Relaxed point defects in Cu4Al4Si7Se18 (C2)

Each is one defect in a periodic cell, named by the atoms that it adds and removes. Nearby atoms may have rearranged, and its site needn't be the most stable one. Unless it was free, the lattice is the bulk crystal's, which may come from another functional.

One interstitial Se atom (Al8Cu8Se37Si14, charge -4), loosely relaxed in r2SCAN+rVV10:
67
Lattice="0 -10.6926 0 -10.9852 0 -0.0092 2.7306 0 -13.271" pbc="T T T"
Se 0.094 -2.82 -13.154
Se -5.455 -8.1 -13.124
Se -2.869 -10.587 -12.45
Si -4.175 -6.59 -11.912
Si -1.323 -4.12 -11.854
Si 1.469 -1.417 -11.922
Si -6.929 -9.343 -11.843
Se -8.283 -7.85 -10.704
Se 0.125 -5.478 -10.652
Se -5.588 -5.282 -10.654
Se 0.354 -10.664 -10.603
Se -2.721 -7.734 -10.609
Se -2.763 -2.947 -10.58
Se -8.248 -2.843 -10.636
Al -1.878 -0.734 -10.581
Se -5.734 -0.169 -10.628
Cu -3.64 -9.837 -10.142
Al -6.765 -6.775 -9.186
Cu 1.594 -9.244 -9.132
Al -1.42 -6.45 -9.129
Cu -4.167 -4.186 -9.083
Cu 1.246 -4.003 -9.134
Al -7.136 -1.349 -9.144
Se -2.682 -0.1 -8.131
Se -5.399 -8.199 -7.884
Se -0.019 -7.987 -7.885
Se -8.245 -5.406 -7.851
Se -5.55 -2.666 -7.848
Se -0.036 -2.625 -7.764
Se -2.803 -5.365 -7.568
Se -8.381 -0.021 -7.604
Si -1.449 -9.417 -6.776
Si -6.829 -9.368 -6.561
Si -6.891 -4.05 -6.59
Si -1.289 -3.929 -6.542
Se -0.066 -10.663 -5.397
Se -2.768 -8.101 -5.404
Se -8.252 -8.042 -5.357
Se -5.442 -0.047 -5.376
Se -5.492 -5.363 -5.344
Se -0.007 -5.384 -5.304
Se -8.252 -2.724 -5.329
Se -2.778 -2.648 -5.335
Cu -4.024 -9.451 -3.913
Cu -9.728 -9.331 -3.928
Al -1.334 -6.828 -3.924
Al -6.925 -6.662 -3.899
Cu -9.559 -4.101 -3.883
Cu -4.214 -3.947 -3.894
Al -6.779 -1.437 -3.911
Al -1.459 -1.251 -3.916
Se -5.511 -8.101 -2.585
Se -2.781 -5.397 -2.611
Se -0.01 -2.661 -2.586
Se -8.224 -0.002 -2.619
Se -8.517 -5.69 -2.451
Se 0.296 -7.717 -2.445
Se -5.174 -2.327 -2.422
Se -3.032 -0.309 -2.413
Si -6.899 -3.939 -1.652
Si -1.43 -9.311 -1.607
Si -4.112 -6.773 -1.326
Si -9.553 -1.369 -1.339
Si -0.017 -10.624 -0.071
Si -5.526 -5.266 -0.089
Se -8.313 -2.815 -0.075
Se -2.763 -8.107 -0.044

One interstitial Se atom (Al8Cu8Se37Si14, charge +1, atomic moments summing to 0.7 μB), loosely relaxed in r2SCAN+rVV10:
67
Lattice="0 -10.6926 0 -10.9852 0 -0.0092 2.7306 0 -13.271" pbc="T T T"
Si 2.728 -10.674 -13.265
Se -5.39 -8.173 -13.262
Si -2.853 -5.339 -13.27
Se -0.973 -0.28 -13.252
Se -0.055 -2.651 -13.214
Si -6.835 -9.322 -11.901
Si -4.199 -6.756 -11.894
Si -1.491 -3.994 -11.837
Si 1.361 -1.314 -11.827
Se -8.276 -7.867 -10.826
Se -0.007 -5.407 -10.799
Se -2.84 -2.497 -10.754
Se -2.77 -8.091 -10.695
Se -5.535 -5.338 -10.701
Se -8.273 -2.755 -10.679
Se -5.486 -0.1 -10.747
Se 0.072 -0.002 -10.438
Cu -4.087 -3.994 -9.359
Cu -4.215 -9.387 -9.284
Cu 1.542 -9.221 -9.258
Al -6.831 -6.754 -9.258
Al -1.481 -6.622 -9.304
Cu 1.27 -4.066 -9.272
Al -6.958 -1.292 -9.28
Al -1.362 -1.454 -9.156
Se -0.003 -7.944 -7.945
Se -8.282 -5.403 -7.895
Se -5.497 -2.649 -7.938
Se -2.8 -0.032 -7.865
Se -8.31 -10.683 -7.804
Se -5.473 -8.046 -7.782
Se -2.853 -5.343 -7.838
Se 0.019 -2.757 -7.736
Si -1.379 -9.33 -6.717
Si -6.881 -4.014 -6.708
Si -6.9 -9.369 -6.569
Si -1.425 -4.086 -6.56
Se -2.817 -7.971 -5.551
Se 0.1 -10.637 -5.547
Se -5.442 -5.325 -5.492
Se -8.321 -2.691 -5.51
Se -8.309 -8.005 -5.365
Se -2.796 -2.694 -5.351
Se -5.508 -0.064 -5.385
Se -0.015 -5.423 -5.338
Cu -4.117 -9.3 -4.091
Al -6.841 -6.618 -4.06
Al -1.227 -1.333 -4.141
Al -1.479 -6.758 -3.987
Cu -9.572 -4.037 -3.994
Al -6.97 -1.406 -4.018
Cu -9.725 -9.335 -3.915
Cu -4.221 -4.019 -3.899
Se -2.725 -0.028 -2.813
Se -8.274 -10.687 -2.576
Se -5.561 -8.085 -2.644
Se -8.313 -5.465 -2.566
Se -0.042 -2.733 -2.604
Se -0.015 -7.895 -2.466
Se -2.783 -5.356 -2.508
Se -5.522 -2.581 -2.499
Si -1.42 -9.391 -1.436
Si -4.213 -6.741 -1.393
Si -6.976 -3.997 -1.407
Si -9.622 -1.404 -1.38
Se -2.986 -8.28 -0.068
Se -8.41 -2.832 -0.034

One interstitial Se atom (Al8Cu8Se37Si14, charge -1, atomic moments summing to 0.7 μB), relaxed in r2SCAN+rVV10:
67
Lattice="0 -10.6926 0 -10.9852 0 -0.0092 2.7306 0 -13.271" pbc="T T T"
Si 2.728 -10.686 -13.269
Se -2.813 -8.815 -13.271
Se 0.374 -7.895 -13.266
Si -2.762 -5.389 -13.266
Se 0.11 -2.86 -13.245
Si -4.048 -7.03 -12.082
Si -6.97 -9.261 -11.875
Si -1.369 -4.007 -11.889
Si 1.307 -1.388 -11.93
Se -5.47 -10.69 -10.813
Se -2.788 -2.565 -10.785
Se -0.063 -10.671 -10.743
Se -5.385 -5.488 -10.727
Se 0.01 -5.432 -10.696
Se -8.249 -2.7 -10.713
Se -8.353 -7.93 -10.606
Se -2.737 -8.048 -10.408
Cu -4.065 -4.056 -9.39
Cu 1.358 -9.435 -9.279
Al -6.766 -6.729 -9.271
Cu 1.305 -4.002 -9.288
Al -1.315 -1.413 -9.281
Al -6.927 -1.23 -9.349
Cu -4.23 -9.449 -9.193
Al -1.422 -6.552 -9.136
Se -5.47 -2.622 -8.036
Se 0.043 -8.005 -7.876
Se -8.239 -5.352 -7.929
Se -2.749 -0.092 -7.87
Se 0.052 -2.664 -7.776
Se -8.298 -0.033 -7.807
Se -5.46 -8.049 -7.746
Se -2.81 -5.241 -7.733
Si -6.862 -3.941 -6.763
Si -1.359 -9.373 -6.69
Si -6.894 -9.381 -6.585
Si -1.379 -3.951 -6.517
Se -5.419 -5.229 -5.556
Se -2.803 -8.047 -5.537
Se -8.305 -2.669 -5.503
Se 0.063 -0.02 -5.482
Se -8.289 -7.998 -5.406
Se -0.008 -5.37 -5.352
Se -5.501 -0.099 -5.405
Se -2.775 -2.626 -5.26
Al -6.802 -6.554 -4.158
Cu -4.005 -9.473 -4.079
Cu -9.609 -9.418 -3.984
Al -1.503 -6.722 -4.008
Cu -9.545 -4.032 -3.986
Al -6.942 -1.415 -3.996
Al -1.299 -1.245 -3.956
Cu -4.163 -4.056 -3.877
Se -5.496 -8.061 -2.886
Se 0.077 -7.926 -2.673
Se -8.229 -5.441 -2.592
Se 0.015 -2.707 -2.58
Se -8.195 -10.673 -2.533
Se -2.861 -5.491 -2.528
Se -5.46 -2.569 -2.506
Se -2.757 -0.029 -2.493
Si -1.291 -9.279 -1.419
Si -6.867 -4.009 -1.391
Si -9.56 -1.393 -1.345
Si -4.234 -7.042 -1.193
Se -8.701 -7.814 -0.009
Se -8.348 -2.864 -0.034

One interstitial Se atom (Al8Cu8Se37Si14, charge -3, atomic moments summing to 0.4 μB), loosely relaxed in r2SCAN+rVV10:
67
Lattice="0 -10.6926 0 -10.9852 0 -0.0092 2.7306 0 -13.271" pbc="T T T"
Se -5.609 -2.808 -13.256
Si -8.161 -10.652 -13.205
Se -0.058 -8.106 -13.219
Si -2.778 -5.386 -13.215
Se -5.514 -8.01 -13.087
Se -0.036 -2.671 -13.019
Se -2.98 -10.475 -12.875
Si -6.864 -9.322 -11.795
Si -4.202 -6.624 -11.829
Si -1.392 -4.19 -11.805
Si 1.554 -1.327 -11.816
Al -1.579 -1.089 -11.753
Se -8.287 -7.868 -10.691
Se 0.126 -5.492 -10.672
Se -5.588 -5.266 -10.598
Se -2.695 -2.854 -10.565
Se -8.2 -2.816 -10.593
Se -5.601 -0.095 -10.596
Se -2.832 -7.811 -10.483
Se 0.211 -0.111 -10.49
Cu -3.192 -10.171 -10.42
Cu 1.487 -9.205 -9.16
Al -6.787 -6.778 -9.164
Al -1.41 -6.491 -9.151
Al -7.047 -1.285 -9.164
Cu -4.174 -4.098 -9.087
Cu 1.216 -3.991 -9.134
Se -2.732 -0.036 -8.104
Se -5.428 -8.204 -7.851
Se -0.028 -7.948 -7.833
Se -8.271 -5.392 -7.849
Se -5.525 -2.616 -7.81
Se -8.383 -10.675 -7.658
Se -0.053 -2.628 -7.73
Se -2.779 -5.315 -7.625
Si -1.531 -9.407 -6.83
Si -6.863 -9.35 -6.55
Si -6.895 -4.029 -6.634
Si -1.288 -3.932 -6.519
Se -0.049 -10.626 -5.476
Se -5.432 -5.356 -5.453
Se -2.85 -8.06 -5.442
Se -8.33 -2.72 -5.421
Se -8.259 -8.01 -5.279
Se -5.485 -0.056 -5.325
Se -0.034 -5.401 -5.204
Se -2.764 -2.649 -5.244
Al -1.503 -6.794 -3.951
Al -6.769 -6.655 -3.968
Al -6.943 -1.412 -3.987
Al -1.315 -1.243 -3.97
Cu -9.768 -9.358 -3.925
Cu -4.04 -9.425 -3.914
Cu -9.573 -4.051 -3.873
Cu -4.205 -4.03 -3.884
Se -8.246 -10.658 -2.592
Se -5.524 -8.137 -2.555
Se -8.225 -5.448 -2.497
Se -2.802 -5.372 -2.489
Se -0.008 -2.673 -2.52
Se -5.476 -2.569 -2.479
Se -0.005 -7.917 -2.447
Se -2.769 -0.101 -2.44
Si -1.392 -9.347 -1.287
Si -4.147 -6.808 -1.299
Si -6.874 -3.98 -1.325
Si -9.545 -1.357 -1.325

One interstitial Se atom (Al8Cu8Se37Si14, charge -5, atomic moments summing to 0.4 μB), loosely relaxed in r2SCAN+rVV10:
67
Lattice="0 -10.6926 0 -10.9852 0 -0.0092 2.7306 0 -13.271" pbc="T T T"
Si -8.186 -10.595 -13.259
Se -0.031 -8.1 -13.263
Se -5.482 -8.063 -13.099
Se -0.039 -2.699 -12.994
Se -2.96 -10.458 -12.819
Si -4.187 -6.598 -11.886
Si 1.58 -1.305 -11.854
Si -6.853 -9.351 -11.795
Si -1.467 -4.237 -11.828
Al -1.562 -1.129 -11.762
Se -8.285 -7.889 -10.683
Se 0.093 -5.527 -10.678
Se -5.613 -5.24 -10.658
Se -8.199 -2.821 -10.615
Se -5.59 -0.12 -10.568
Se -2.668 -2.865 -10.519
Se 0.23 -0.125 -10.502
Cu -3.147 -10.177 -10.405
Se -2.948 -7.777 -10.399
Cu 1.483 -9.218 -9.153
Al -6.766 -6.762 -9.191
Cu 1.22 -4.016 -9.171
Al -7.05 -1.32 -9.159
Al -1.424 -6.514 -9.144
Cu -4.227 -4.123 -9.1
Se -2.704 -0.023 -8.087
Se -5.432 -8.188 -7.85
Se -8.246 -5.387 -7.85
Se -0.03 -7.95 -7.812
Se -5.531 -2.634 -7.774
Se -0.008 -2.642 -7.729
Se -8.39 -0.013 -7.662
Se -2.786 -5.311 -7.63
Si -1.519 -9.4 -6.778
Si -6.868 -9.363 -6.56
Si -6.898 -4.036 -6.573
Si -1.29 -3.921 -6.526
Se -0.088 -10.634 -5.395
Se -2.795 -8.044 -5.374
Se -5.475 -0.028 -5.35
Se -8.279 -8.031 -5.339
Se -5.506 -5.355 -5.314
Se -0.017 -5.368 -5.257
Se -8.259 -2.71 -5.308
Se -2.775 -2.645 -5.299
Cu -4.047 -9.424 -3.909
Cu -9.737 -9.345 -3.914
Al -1.386 -6.787 -3.904
Al -6.953 -6.652 -3.878
Cu -4.221 -3.944 -3.858
Al -6.774 -1.449 -3.872
Al -1.421 -1.248 -3.911
Cu -9.542 -4.085 -3.844
Se -5.53 -8.095 -2.568
Se -8.229 0 -2.603
Se -2.793 -5.378 -2.53
Se -0.014 -2.656 -2.535
Se 0.205 -7.776 -2.422
Se -8.571 -5.738 -2.436
Se -5.119 -2.27 -2.417
Se -2.962 -0.232 -2.405
Si -6.916 -3.948 -1.695
Si -1.397 -9.324 -1.48
Si -4.143 -6.78 -1.287
Si -9.54 -1.363 -1.299
Si -5.59 -5.311 -0.063
Se -8.304 -2.832 -0.064

Cu in place of one Al atom (Al7Cu9Se36Si14, charge +2), relaxed in r2SCAN+rVV10:
66
Lattice="0 -10.6926 0 -10.9852 0 -0.0092 2.7306 0 -13.271" pbc="T T T"
Si -8.221 -10.674 -13.26
Si -2.745 -5.334 -13.264
Se -5.557 -2.745 -13.275
Se -5.333 -8.191 -13.217
Se 0.144 -2.806 -13.221
Si -6.794 -9.346 -11.859
Si -4.136 -6.739 -11.879
Si -1.308 -3.981 -11.878
Si 1.353 -1.364 -11.882
Se -8.248 -7.913 -10.777
Se -2.777 -2.571 -10.798
Se -0.026 -10.657 -10.707
Se -2.732 -8.081 -10.657
Se 0.051 -5.428 -10.691
Se -5.522 -5.325 -10.715
Se -8.226 -2.715 -10.669
Se -5.446 -0.094 -10.668
Cu 1.449 -9.34 -9.352
Cu -4.054 -4.008 -9.365
Al -6.799 -6.746 -9.255
Al -1.328 -1.392 -9.283
Cu -4.198 -9.33 -9.245
Al -1.452 -6.623 -9.238
Cu 1.331 -4.004 -9.248
Al -6.955 -1.277 -9.222
Se 0.043 -7.987 -7.923
Se -8.255 -5.396 -7.887
Se -5.465 -2.657 -7.917
Se -2.769 -0.043 -7.914
Se -8.342 -10.647 -7.766
Se -2.842 -5.326 -7.796
Se 0.02 -2.685 -7.788
Se -5.461 -8.028 -7.74
Si -1.338 -9.394 -6.734
Si -6.844 -4.024 -6.69
Si -1.44 -3.994 -6.557
Si -6.901 -9.352 -6.528
Se -2.779 -8.07 -5.519
Se -5.407 -5.353 -5.458
Se -8.291 -2.701 -5.495
Se 0.008 -0.045 -5.463
Se -0.012 -5.359 -5.369
Se -2.775 -2.591 -5.391
Se -8.298 -7.957 -5.33
Se -5.486 -0.023 -5.345
Cu -9.744 -9.363 -4.007
Al -1.437 -6.762 -4.026
Cu -9.602 -4.004 -3.961
Cu -4.13 -3.944 -3.998
Al -6.933 -1.405 -3.993
Cu -1.27 -1.344 -3.973
Cu -3.998 -9.378 -3.933
Al -6.797 -6.627 -3.95
Se -5.484 -8.119 -2.567
Se -2.764 -5.347 -2.61
Se -8.31 -0.009 -2.619
Se -2.646 -0.038 -2.556
Se 0.063 -7.873 -2.526
Se -8.27 -5.383 -2.508
Se -0.053 -2.765 -2.539
Se -5.44 -2.549 -2.517
Si -1.346 -9.297 -1.373
Si -4.084 -6.743 -1.365
Si -6.873 -3.942 -1.366
Si -9.62 -1.433 -1.365
Se -2.811 -8.109 -0.016

Cu in place of one Al atom (Al7Cu9Se36Si14, charge -2), relaxed in r2SCAN+rVV10:
66
Lattice="0 -10.6926 0 -10.9852 0 -0.0092 2.7306 0 -13.271" pbc="T T T"
Si -2.782 -5.381 -13.27
Se -5.389 -8.165 -13.237
Se 0.168 -2.895 -13.222
Si -6.852 -9.345 -11.894
Si -4.165 -6.756 -11.871
Si -1.339 -4.041 -11.894
Si 1.348 -1.417 -11.89
Se -8.285 -7.913 -10.785
Se -2.764 -2.579 -10.815
Se 0.013 -5.479 -10.697
Se -5.521 -5.358 -10.666
Se -5.487 -0.101 -10.718
Se -0.026 -0.016 -10.712
Se -2.772 -8.082 -10.625
Se -8.25 -2.749 -10.643
Cu 1.414 -9.359 -9.352
Cu -4.031 -4.008 -9.353
Al -1.325 -1.43 -9.262
Cu -4.216 -9.403 -9.241
Al -6.825 -6.789 -9.241
Al -1.469 -6.638 -9.203
Cu 1.279 -4.057 -9.244
Al -6.961 -1.288 -9.246
Se -0.012 -8.045 -7.929
Se -8.263 -5.416 -7.888
Se -5.48 -2.668 -7.947
Se -2.774 -0.092 -7.917
Se -8.334 -10.677 -7.801
Se -2.812 -5.302 -7.777
Se 0.028 -2.682 -7.776
Se -5.478 -8.064 -7.745
Si -6.857 -4.035 -6.696
Si -1.449 -9.355 -6.646
Si -6.916 -9.384 -6.533
Si -1.337 -4.052 -6.496
Se 0.042 -10.67 -5.465
Se -2.814 -8.035 -5.512
Se -5.42 -5.32 -5.465
Se -8.298 -2.701 -5.521
Se -0.017 -5.438 -5.37
Se -5.514 -0.072 -5.352
Se -8.304 -8.022 -5.314
Se -2.785 -2.674 -5.314
Cu -9.585 -4.075 -4.053
Cu -4.003 -9.414 -4.017
Cu -1.487 -6.774 -3.982
Al -6.787 -6.652 -4.022
Al -6.971 -1.428 -4.003
Al -1.324 -1.28 -4.015
Cu -9.78 -9.332 -3.859
Cu -4.195 -4.028 -3.853
Se -5.495 -8.096 -2.635
Se -8.279 -5.449 -2.58
Se -0.013 -2.752 -2.629
Se -8.275 -0.012 -2.577
Se -2.75 -5.348 -2.529
Se -5.516 -2.564 -2.482
Se -2.777 -0.118 -2.528
Se -0.011 -7.886 -2.433
Si -1.4 -9.298 -1.408
Si -4.101 -6.719 -1.411
Si -6.925 -4.019 -1.389
Si -9.642 -1.406 -1.387
Se -2.938 -8.209 -0.051
Se -8.405 -2.851 -0.051
Si -0.033 -10.681 0

Cu in place of one Al atom (Al7Cu9Se36Si14, charge +1, atomic moments summing to 2.4 μB), relaxed in r2SCAN+rVV10:
66
Lattice="0 -10.6926 0 -10.9852 0 -0.0092 2.7306 0 -13.271" pbc="T T T"
Si -8.237 -10.669 -13.272
Si -2.741 -5.329 -13.261
Se -5.568 -2.753 -13.275
Se -5.329 -8.193 -13.225
Se 0.131 -2.805 -13.224
Si -6.802 -9.346 -11.873
Si -4.127 -6.748 -11.885
Si -1.319 -3.977 -11.872
Si 1.353 -1.369 -11.887
Se -8.251 -7.91 -10.792
Se -2.77 -2.561 -10.775
Se -0.015 -10.657 -10.699
Se 0.044 -5.428 -10.699
Se -5.503 -5.341 -10.709
Se -8.237 -2.712 -10.66
Se -5.452 -0.102 -10.688
Se -2.733 -8.089 -10.65
Cu -4.051 -4.01 -9.354
Cu 1.459 -9.336 -9.345
Al -6.8 -6.756 -9.265
Cu 1.31 -4.008 -9.253
Al -1.309 -1.395 -9.269
Cu -4.193 -9.362 -9.245
Al -1.448 -6.626 -9.249
Al -6.953 -1.272 -9.232
Se 0.035 -7.993 -7.925
Se -8.25 -5.392 -7.902
Se -5.465 -2.651 -7.926
Se -2.755 -0.051 -7.889
Se -8.335 -10.66 -7.768
Se -5.458 -8.033 -7.752
Se -2.827 -5.331 -7.798
Se 0.043 -2.67 -7.76
Si -1.335 -9.38 -6.697
Si -6.848 -4.019 -6.706
Si -1.425 -3.995 -6.573
Si -6.887 -9.361 -6.547
Se -2.794 -8.051 -5.514
Se -5.418 -5.342 -5.483
Se -8.287 -2.708 -5.499
Se -0.006 -5.347 -5.358
Se -2.76 -2.628 -5.357
Se 0.024 -0.009 -5.437
Se -8.28 -7.966 -5.35
Se -5.483 -0.024 -5.341
Cu -9.697 -9.353 -3.975
Al -1.447 -6.753 -4.027
Al -6.79 -6.621 -3.986
Cu -4.177 -3.961 -3.974
Al -6.936 -1.404 -4.006
Cu -1.302 -1.325 -3.997
Cu -4.002 -9.371 -3.933
Cu -9.573 -4.006 -3.936
Se -5.485 -8.078 -2.582
Se -2.747 -5.317 -2.605
Se -0.04 -2.744 -2.559
Se -8.273 -0.009 -2.594
Se 0.027 -7.904 -2.531
Se -8.253 -5.406 -2.515
Se -5.456 -2.546 -2.507
Se -2.714 -0.07 -2.539
Si -1.404 -9.323 -1.386
Si -4.079 -6.723 -1.369
Si -6.882 -3.95 -1.359
Si -9.622 -1.428 -1.372
Se -2.81 -8.086 -0.012

Cu in place of one Al atom (Al7Cu9Se36Si14, charge -1, atomic moments summing to 0.8 μB), relaxed in r2SCAN+rVV10:
66
Lattice="0 -10.6926 0 -10.9852 0 -0.0092 2.7306 0 -13.271" pbc="T T T"
Si -2.787 -5.366 -13.261
Si 2.697 -0.002 -13.263
Se -5.392 -8.167 -13.23
Se 0.15 -2.883 -13.224
Si -6.852 -9.351 -11.887
Si -4.164 -6.758 -11.873
Si -1.346 -4.024 -11.882
Si 1.343 -1.425 -11.882
Se -8.279 -7.918 -10.776
Se -2.773 -2.568 -10.795
Se 0.012 -5.47 -10.702
Se -5.521 -5.353 -10.675
Se -5.482 -0.107 -10.718
Se -0.021 -0.017 -10.699
Se -2.771 -8.091 -10.636
Se -8.25 -2.756 -10.644
Cu -4.045 -4.004 -9.352
Cu 1.431 -9.372 -9.347
Al -6.961 -1.291 -9.251
Cu -4.219 -9.402 -9.248
Al -6.818 -6.779 -9.244
Al -1.473 -6.638 -9.225
Cu 1.276 -4.053 -9.245
Al -1.325 -1.425 -9.249
Se -0.001 -8.035 -7.941
Se -8.266 -5.413 -7.889
Se -5.483 -2.665 -7.937
Se -2.778 -0.071 -7.894
Se -8.324 -10.683 -7.789
Se -2.824 -5.313 -7.788
Se 0.026 -2.694 -7.762
Se -5.464 -8.056 -7.745
Si -1.409 -9.356 -6.669
Si -6.863 -4.036 -6.699
Si -6.91 -9.371 -6.542
Si -1.367 -4.052 -6.518
Se 0.049 -10.68 -5.476
Se -2.79 -8.002 -5.505
Se -5.428 -5.321 -5.467
Se -8.306 -2.704 -5.502
Se -0.008 -5.459 -5.408
Se -5.504 -0.069 -5.356
Se -8.298 -8.024 -5.312
Se -2.791 -2.679 -5.316
Cu -9.605 -4.094 -4.056
Cu -4.021 -9.379 -4.045
Cu -1.446 -6.78 -3.984
Al -6.794 -6.646 -4.018
Al -6.962 -1.428 -3.982
Al -1.324 -1.283 -4.023
Cu -9.763 -9.356 -3.878
Cu -4.219 -4.018 -3.86
Se -5.498 -8.092 -2.626
Se -8.284 -5.454 -2.57
Se -2.785 -5.371 -2.572
Se -0.022 -2.748 -2.629
Se -2.78 -0.096 -2.551
Se -8.272 -0.012 -2.569
Se -5.507 -2.563 -2.465
Se 0.005 -7.919 -2.446
Si -1.403 -9.308 -1.393
Si -4.106 -6.725 -1.383
Si -6.935 -4.012 -1.382
Si -9.636 -1.414 -1.38
Se -2.919 -8.199 -0.037
Se -8.406 -2.849 -0.036

Cu in place of one Si atom (Al8Cu9Se36Si13, charge +3), relaxed in r2SCAN+rVV10:
66
Lattice="0 -10.6926 0 -10.9852 0 -0.0092 2.7306 0 -13.271" pbc="T T T"
Se -0.319 -8.262 -13.269
Si -2.738 -5.344 -13.257
Se 0.029 -2.73 -13.245
Cu 1.922 -9.842 -12.262
Si -6.743 -9.239 -11.863
Si -4.139 -6.725 -11.88
Si -1.36 -3.969 -11.854
Si 1.197 -1.404 -11.822
Se -8.234 -7.801 -10.846
Se 0.051 -5.414 -10.759
Se -8.259 -2.694 -10.767
Se -2.805 -2.554 -10.754
Se -5.471 -0.097 -10.797
Se -0.171 -10.677 -10.675
Se -2.756 -8.064 -10.655
Se -5.511 -5.312 -10.705
Cu 1.423 -9.323 -9.533
Cu -4.221 -9.369 -9.295
Al -1.432 -6.594 -9.261
Cu -4.046 -4.02 -9.303
Cu 1.302 -3.996 -9.303
Al -6.963 -1.269 -9.282
Al -6.76 -6.682 -9.181
Al -1.403 -1.468 -9.135
Se 0.054 -7.982 -7.968
Se -5.491 -2.627 -7.953
Se -8.332 -10.624 -7.875
Se -8.274 -5.344 -7.905
Se -2.811 -0.014 -7.864
Se -5.449 -8.047 -7.76
Se -2.773 -5.323 -7.76
Se 0.064 -2.691 -7.736
Si -1.35 -9.322 -6.721
Si -6.851 -3.995 -6.697
Si -6.899 -9.376 -6.575
Si -1.357 -4.024 -6.509
Se 0.07 -10.659 -5.511
Se -2.731 -7.993 -5.464
Se -5.4 -5.312 -5.515
Se -8.273 -2.629 -5.495
Se -2.806 -2.655 -5.367
Se -5.422 -0.04 -5.416
Se -8.283 -8.033 -5.331
Se 0.103 -5.327 -5.24
Al -6.762 -6.645 -4.087
Al -1.364 -1.217 -4.091
Cu -4.036 -9.347 -3.991
Al -6.826 -1.393 -4.038
Cu -9.736 -9.358 -3.904
Al -1.363 -6.781 -3.921
Cu -4.149 -4.037 -3.908
Cu -9.574 -3.814 -3.814
Se -5.517 -8.082 -2.61
Se -8.241 -5.469 -2.613
Se -8.328 -0.136 -2.614
Se -2.71 -5.365 -2.52
Se -0.326 -2.729 -2.487
Se -5.43 -2.597 -2.496
Se -2.808 -0.108 -2.52
Se 0.018 -8.01 -2.339
Si -9.205 -2.145 -2.111
Si -4.132 -6.73 -1.384
Si -6.835 -4.073 -1.425
Si -1.526 -9.356 -1.29
Se -8.407 -2.959 -0.169
Se -8.084 -8.143 -0.01

Cu in place of one Si atom (Al8Cu9Se36Si13, charge +2, atomic moments summing to 0.6 μB), loosely relaxed in r2SCAN+rVV10:
66
Lattice="0 -10.6926 0 -10.9852 0 -0.0092 2.7306 0 -13.271" pbc="T T T"
Si -2.752 -5.342 -13.266
Se -5.292 -8.231 -13.247
Se 0.086 -2.772 -13.233
Cu 2.079 -9.99 -12.383
Si -4.123 -6.757 -11.884
Si -1.346 -3.984 -11.864
Si -6.695 -9.381 -11.849
Si 1.289 -1.443 -11.823
Se -8.204 -7.86 -10.892
Se -2.779 -2.564 -10.755
Se -0.108 -10.688 -10.724
Se 0.053 -5.425 -10.748
Se -5.494 -5.335 -10.712
Se -8.222 -2.745 -10.707
Se -5.382 -0.141 -10.69
Se -2.738 -8.06 -10.618
Cu 1.44 -9.316 -9.532
Cu -4.046 -4.026 -9.315
Cu 1.291 -4.022 -9.278
Al -6.937 -1.286 -9.253
Cu -4.19 -9.345 -9.235
Al -6.791 -6.722 -9.239
Al -1.422 -6.589 -9.239
Al -1.357 -1.431 -9.179
Se 0.067 -7.981 -7.96
Se -8.337 -10.632 -7.876
Se -8.277 -5.382 -7.911
Se -5.486 -2.659 -7.926
Se -2.768 -0.008 -7.864
Se -5.47 -8.023 -7.756
Se -2.77 -5.305 -7.751
Se 0.069 -2.674 -7.742
Si -1.333 -9.315 -6.707
Si -6.865 -4.025 -6.703
Si -6.919 -9.364 -6.584
Si -1.365 -3.985 -6.509
Se 0.067 -10.657 -5.486
Se -2.735 -7.978 -5.486
Se -5.423 -5.32 -5.502
Se -8.278 -2.643 -5.502
Se -2.826 -2.622 -5.376
Se -5.443 -0.021 -5.43
Se -8.318 -8.031 -5.338
Se 0.077 -5.301 -5.234
Al -6.812 -6.636 -4.089
Al -6.839 -1.384 -4.053
Al -1.417 -1.165 -4.073
Cu -4.052 -9.32 -4.017
Cu -9.766 -9.332 -3.88
Al -1.383 -6.773 -3.914
Cu -4.193 -3.992 -3.935
Cu -9.593 -3.8 -3.806
Se -5.553 -8.061 -2.646
Se -8.271 -5.453 -2.592
Se -2.762 -5.34 -2.571
Se -8.338 -0.119 -2.632
Se -0.35 -2.688 -2.493
Se -5.462 -2.58 -2.486
Se -2.863 -0.067 -2.526
Se -0.014 -7.978 -2.34
Si -9.224 -2.122 -2.122
Si -4.167 -6.715 -1.413
Si -6.865 -4.055 -1.401
Si -1.555 -9.341 -1.233
Se -8.435 -2.917 -0.166
Se -3.072 -8.139 -0.011
